Relaxed surfaces of Y3CaGaZnSe8 (Pmn21)

Miller indices refer to the conventional cell with roughly a = 8.3 Å, b = 14.2 Å, c = 6.6 Å. A slab's termination, or an adsorbate's site, needn't be the most stable one. Unless it was free, the lattice is the bulk crystal's, which may come from another functional.

A (111) slab (6 Ca, 6 Ga, 48 Se, 18 Y and 6 Zn atoms), relaxed in r2SCAN+rVV10 with the first 40 atoms held:
84
Lattice="10.5493 0 0 4.1059 15.0865 0 0 0 30.6256" pbc="T T F"
Se 2.277 7.506 12.3
Se 11.025 11.287 12.302
Se 5.431 0.227 12.485
Zn 6.047 2.615 12.53
Se 3.877 3.829 12.54
Y 2.834 1.177 12.833
Y 4.835 8.673 12.772
Ga 14.178 14.816 13.15
Se 10.676 2.113 13.209
Se 5.75 13.696 13.176
Se 9.152 5.934 13.304
Se 7.421 9.797 13.305
Zn 11.322 6.873 14.075
Se 6.923 3 14.826
Se 5.401 6.822 14.917
Se 3.931 10.347 14.895
Se 12.695 14.197 14.901
Ca 11.748 11.388 15.144
Y 6.004 0.314 15.212
Y 9.631 3.857 15.235
Y 8.109 7.782 15.229
Ca 6.474 11.797 15.292
Y 4.356 4.186 15.354
Se 3.446 1.513 15.598
Se 1.649 5.105 15.589
Se 10.706 8.735 15.571
Se 9.206 12.755 15.769
Ga 4.797 8.69 16.399
Se 8.72 5.752 17.136
Se 6.919 9.533 17.138
Se 5.431 13.56 17.321
Zn 1.942 0.861 17.366
Se 10.321 2.076 17.375
Y 11.278 6.92 17.608
Y 13.383 14.51 17.669
Se 6.57 0.36 18.045
Se 12.194 11.942 18.011
Ga 10.072 13.063 17.985
Se 5.046 4.181 18.139
Se 3.315 8.043 18.14
Se 9.453 1.974 7.627
Se 8.018 5.662 7.727
Zn 9.892 4.271 8.028
Y 6.936 3.108 8.188
Se 4.144 3.857 8.213
Se 5.845 0.441 8.283
Se 2.642 7.651 8.451
Ga 4.002 1.646 8.917
Zn 4.572 8.48 9.486
Se 9.405 8.678 9.935
Se 2.136 0.798 10.021
Se 8.124 12.178 9.98
Se 11.077 4.693 10.084
Y 3.218 5.589 10.316
Y 10.071 2.012 10.361
Y 8.558 6.088 10.497
Y 12.029 9.319 10.475
Ca 5.494 13.03 10.457
Ca 10.518 13.607 10.525
Se 4.107 10.509 10.657
Se 7.592 3.34 10.844
Se 5.778 6.847 10.773
Se 13.381 14.429 10.883
Ga 8.856 10.495 11.47
Zn 7.186 5.145 18.846
Se 2.871 1.189 19.699
Se 11.865 5.028 19.714
Se 10.379 8.595 19.75
Se 8.685 12.543 19.838
Ca 7.637 9.821 19.913
Y 5.474 2.252 19.964
Y 10.861 2.348 20.018
Y 5.982 13.473 19.988
Ca 13.115 10.003 20.143
Se 8.148 3.268 20.247
Y 3.944 6.032 20.255
Se 6.624 7.046 20.301
Se 14.079 14.873 20.418
Se 5.187 11.018 20.759
Ga 11.153 6.888 21.314
Se 4.89 3.99 22.043
Se 2.727 7.759 22.03
Y 7.441 5.174 22.065
Se 9.833 5.97 23.037

A (011) slab (4 Ca, 4 Ga, 32 Se, 12 Y and 4 Zn atoms), relaxed in r2SCAN+rVV10 with the first 20 atoms held:
56
Lattice="8.2446 0 0 0 15.6353 0 0 0 27.125" pbc="T T F"
Se 4.122 5.07 11.429
Se 0 5.231 11.675
Ca 0 10.313 12.138
Y 0 2.413 12.215
Ga 4.122 12.479 12.478
Se 0 15.229 12.516
Se 4.122 14.938 12.552
Se 1.912 8.246 13.032
Se 6.333 8.246 13.032
Ga 0 6.874 13.505
Zn 4.122 4.064 13.62
Se 2.174 2.589 14.079
Se 6.071 2.589 14.079
Se 4.122 11.492 14.64
Se 0 11.74 14.643
Zn 0 14.206 14.698
Ca 4.122 8.533 14.94
Y 4.122 0.71 15.052
Se 4.122 5.699 15.467
Se 0 5.861 15.654
Zn 4.122 6.562 7.98
Se 2.142 5.291 8.085
Se 6.103 5.291 8.085
Se 4.122 14.208 8.647
Se 0 14.469 8.584
Zn 0 1.131 9.067
Y 4.122 3.638 9.158
Ca 4.122 11.416 9.168
Se 4.122 8.539 9.363
Se 0 8.69 9.665
Se 1.974 1.936 10.16
Se 6.271 1.936 10.16
Y 1.977 6.957 10.415
Y 6.267 6.957 10.415
Y 2.094 14.688 10.453
Y 6.151 14.688 10.453
Se 2.188 11.926 11.189
Se 6.056 11.926 11.189
Se 1.995 14.779 16.109
Se 6.25 14.779 16.109
Y 2.175 4.031 16.502
Y 6.07 4.031 16.502
Y 1.989 11.979 16.569
Y 6.256 11.979 16.569
Se 2.163 9.13 17.19
Se 6.082 9.13 17.19
Se 4.122 2.25 17.399
Se 0 2.391 17.789
Y 0 15.197 17.847
Ca 0 7.368 18.061
Ga 4.122 9.926 18.15
Se 0 12.593 18.532
Se 4.122 12.186 18.582
Se 1.995 5.45 19.11
Se 6.249 5.45 19.11
Ga 0 4.345 19.153

A (101) slab (4 Ca, 4 Ga, 32 Se, 12 Y and 4 Zn atoms), relaxed in r2SCAN+rVV10 with the first 20 atoms held:
56
Lattice="10.5493 0 0 0 14.1826 0 0 0 25.5791" pbc="T T F"
Se 3.446 4.836 11.315
Se 8.72 9.346 11.315
Y 6.004 3.578 11.36
Y 0.729 10.605 11.36
Se 8.59 2.34 11.478
Se 3.315 11.842 11.478
Ca 2.368 0.218 12.665
Ca 7.642 13.965 12.665
Se 5.1 1.281 12.786
Se 10.321 5.972 12.794
Se 5.046 8.211 12.794
Se 10.374 12.902 12.786
Zn 1.942 4.826 13.199
Zn 7.216 9.356 13.199
Se 1.325 2.566 13.97
Y 9.277 3.578 13.974
Se 6.57 4.587 14.008
Se 1.296 9.596 14.008
Y 4.003 10.605 13.974
Se 6.6 11.616 13.97
Se 3.878 6.022 7.627
Se 9.152 8.161 7.627
Zn 5.775 4.835 8.37
Zn 0.501 9.348 8.37
Se 0.063 4.537 8.694
Se 5.337 9.646 8.694
Se 5.396 2.543 8.798
Se 0.122 11.64 8.798
Y 2.838 3.703 8.901
Y 8.113 10.479 8.901
Se 1.673 1.279 9.904
Se 6.947 12.904 9.904
Ga 10.424 2.687 10.09
Se 6.96 5.99 10.135
Y 9.675 6.87 10.079
Y 4.4 7.313 10.079
Se 1.686 8.193 10.135
Ga 5.15 11.496 10.09
Ga 5.874 2.355 14.83
Ga 0.6 11.827 14.83
Se 8.052 1.311 15.128
Se 2.777 12.872 15.128
Y 0.211 7.132 15.193
Y 5.486 7.05 15.193
Se 2.826 5.947 15.284
Se 8.1 8.236 15.284
Y 1.832 3.383 16.519
Se 9.944 4.832 16.453
Se 4.669 9.351 16.453
Y 7.107 10.8 16.519
Se 4.583 2.597 16.771
Se 9.858 11.585 16.771
Ca 9.041 0.04 17.504
Ca 3.766 14.142 17.504
Se 1.145 1.187 17.965
Se 6.42 12.996 17.965

A (021) slab (6 Ca, 6 Ga, 48 Se, 18 Y and 6 Zn atoms), relaxed in r2SCAN+rVV10 with the first 35 atoms held:
84
Lattice="8.2446 0 0 0 19.3495 0 0 0 29.7649" pbc="T T F"
Y 2.094 7.804 11.896
Y 6.15 7.804 11.896
Y 0 3.05 12.111
Se 4.122 5.82 12.183
Se 4.122 15.415 12.395
Se 0 5.897 12.467
Se 0 15.65 12.474
Zn 0 17.978 13.288
Se 2.174 2.643 13.938
Se 6.071 2.643 13.938
Zn 4.122 4.188 13.957
Se 2.211 12.462 14.019
Se 6.034 12.462 14.019
Y 4.122 0.555 14.284
Y 2.028 15.288 14.352
Y 6.217 15.288 14.352
Ca 0 10.588 14.476
Ga 0 6.896 14.715
Se 1.912 8.346 14.688
Se 6.333 8.346 14.688
Se 1.949 18.112 14.827
Se 6.296 18.112 14.827
Ga 4.122 12.544 15.467
Se 4.122 5.172 16.218
Se 4.122 14.86 16.296
Se 0 5.269 16.447
Se 0 15.148 16.351
Ca 4.122 8.031 16.591
Y 2.094 3.327 16.72
Y 6.15 3.327 16.72
Y 0 17.923 16.935
Se 4.122 1.343 17.007
Se 4.122 10.938 17.219
Se 0 1.42 17.291
Se 0 11.173 17.298
Se 0 0.653 7.62
Zn 0 2.735 8.729
Se 2.141 7.026 9.111
Se 6.104 7.026 9.111
Se 2.222 16.894 9.075
Se 6.023 16.894 9.075
Zn 4.122 8.296 9.397
Y 1.921 0.186 9.629
Y 6.323 0.186 9.629
Y 4.122 5.153 9.568
Ca 0 15.012 9.692
Se 1.929 12.83 9.751
Se 6.316 12.83 9.751
Se 2.025 3.104 9.938
Se 6.219 3.104 9.938
Ga 0 11.754 10.343
Ga 4.122 16.893 10.52
Se 4.122 9.654 11.379
Se 4.122 19.297 11.391
Se 0 0.272 11.582
Se 0 9.733 11.583
Ca 4.122 12.546 11.687
Zn 0 13.424 17.992
Se 2.212 17.624 18.68
Se 6.032 17.624 18.68
Se 2.198 7.936 18.816
Se 6.046 7.936 18.816
Zn 4.122 19.223 18.915
Y 4.122 15.501 19.114
Ca 0 6.17 19.272
Y 2.038 10.725 19.294
Y 6.207 10.725 19.294
Se 1.838 3.83 19.508
Se 6.407 3.83 19.508
Se 2.012 13.682 19.468
Se 6.232 13.682 19.468
Ga 0 2.274 19.6
Ga 4.122 7.937 20.403
Se 4.122 10.285 21.123
Se 4.122 0.711 21.232
Ca 4.122 3.744 21.167
Se 0 11.02 21.27
Y 0 13.742 21.276
Se 0 0.727 21.397
Y 2.045 18.064 21.377
Y 6.2 18.064 21.377
Se 4.122 16.257 21.81
Se 4.122 6.337 22.073
Se 0 16.38 22.331

A (120) slab (4 Ca, 4 Ga, 32 Se, 12 Y and 4 Zn atoms), relaxed in r2SCAN+rVV10:
56
Lattice="6.5813 0 0 0 21.7495 0 0 0 27.1617" pbc="T T F"
Se 5.242 0.294 7.587
Se 1.825 4.237 8.508
Y 3.419 1.929 8.617
Se 4.935 7.283 9.129
Se 4.809 18.118 9.21
Y 6.193 20.525 9.588
Ca 3.296 9.622 9.691
Se 1.683 11.965 9.924
Se 5.097 14.006 10.246
Zn 0.743 3.034 10.342
Se 1.667 0.731 10.362
Se 4.896 3.072 10.646
Y 3.273 5.455 10.556
Ga 2.908 13.68 10.846
Y 6.232 16.527 10.96
Se 1.72 7.811 11.246
Ga 5.908 7.855 11.223
Se 1.378 18.791 11.189
Zn 3.795 18.784 11.337
Se 5.005 10.008 11.894
Se 4.783 21.034 11.911
Ca 6.56 12.47 12.281
Se 1.666 14.934 12.411
Se 1.71 3.971 12.49
Y 3.29 1.624 12.584
Se 4.914 6.32 12.853
Se 4.847 17.364 13.119
Y 3.27 8.552 13.607
Y 6.561 19.576 13.555
Se 1.556 10.763 14.042
Se 1.624 0.058 14.308
Y -0.001 4.754 14.578
Se 5 2.407 14.672
Se 4.957 13.194 14.75
Ca 3.27 15.657 14.881
Se 1.493 7.093 15.251
Se 1.714 18.12 15.268
Zn 0.504 9.344 15.825
Ga 2.617 20.272 15.939
Se 5.01 20.316 15.916
Se 4.669 9.337 15.973
Y 2.941 11.601 16.202
Ga 6.198 14.448 16.315
Se 1.606 3.306 16.516
Y 6.564 0.923 16.606
Zn 4.033 3.344 16.82
Se 4.957 5.647 16.8
Se 1.807 14.122 16.916
Se 4.973 16.163 17.238
Ca 0.005 18.506 17.471
Y 2.903 7.603 17.574
Se 1.519 10.009 17.952
Se 1.645 20.845 18.033
Y 0.128 4.449 18.544
Se 5.116 2.141 18.654
Se 1.951 6.084 19.574
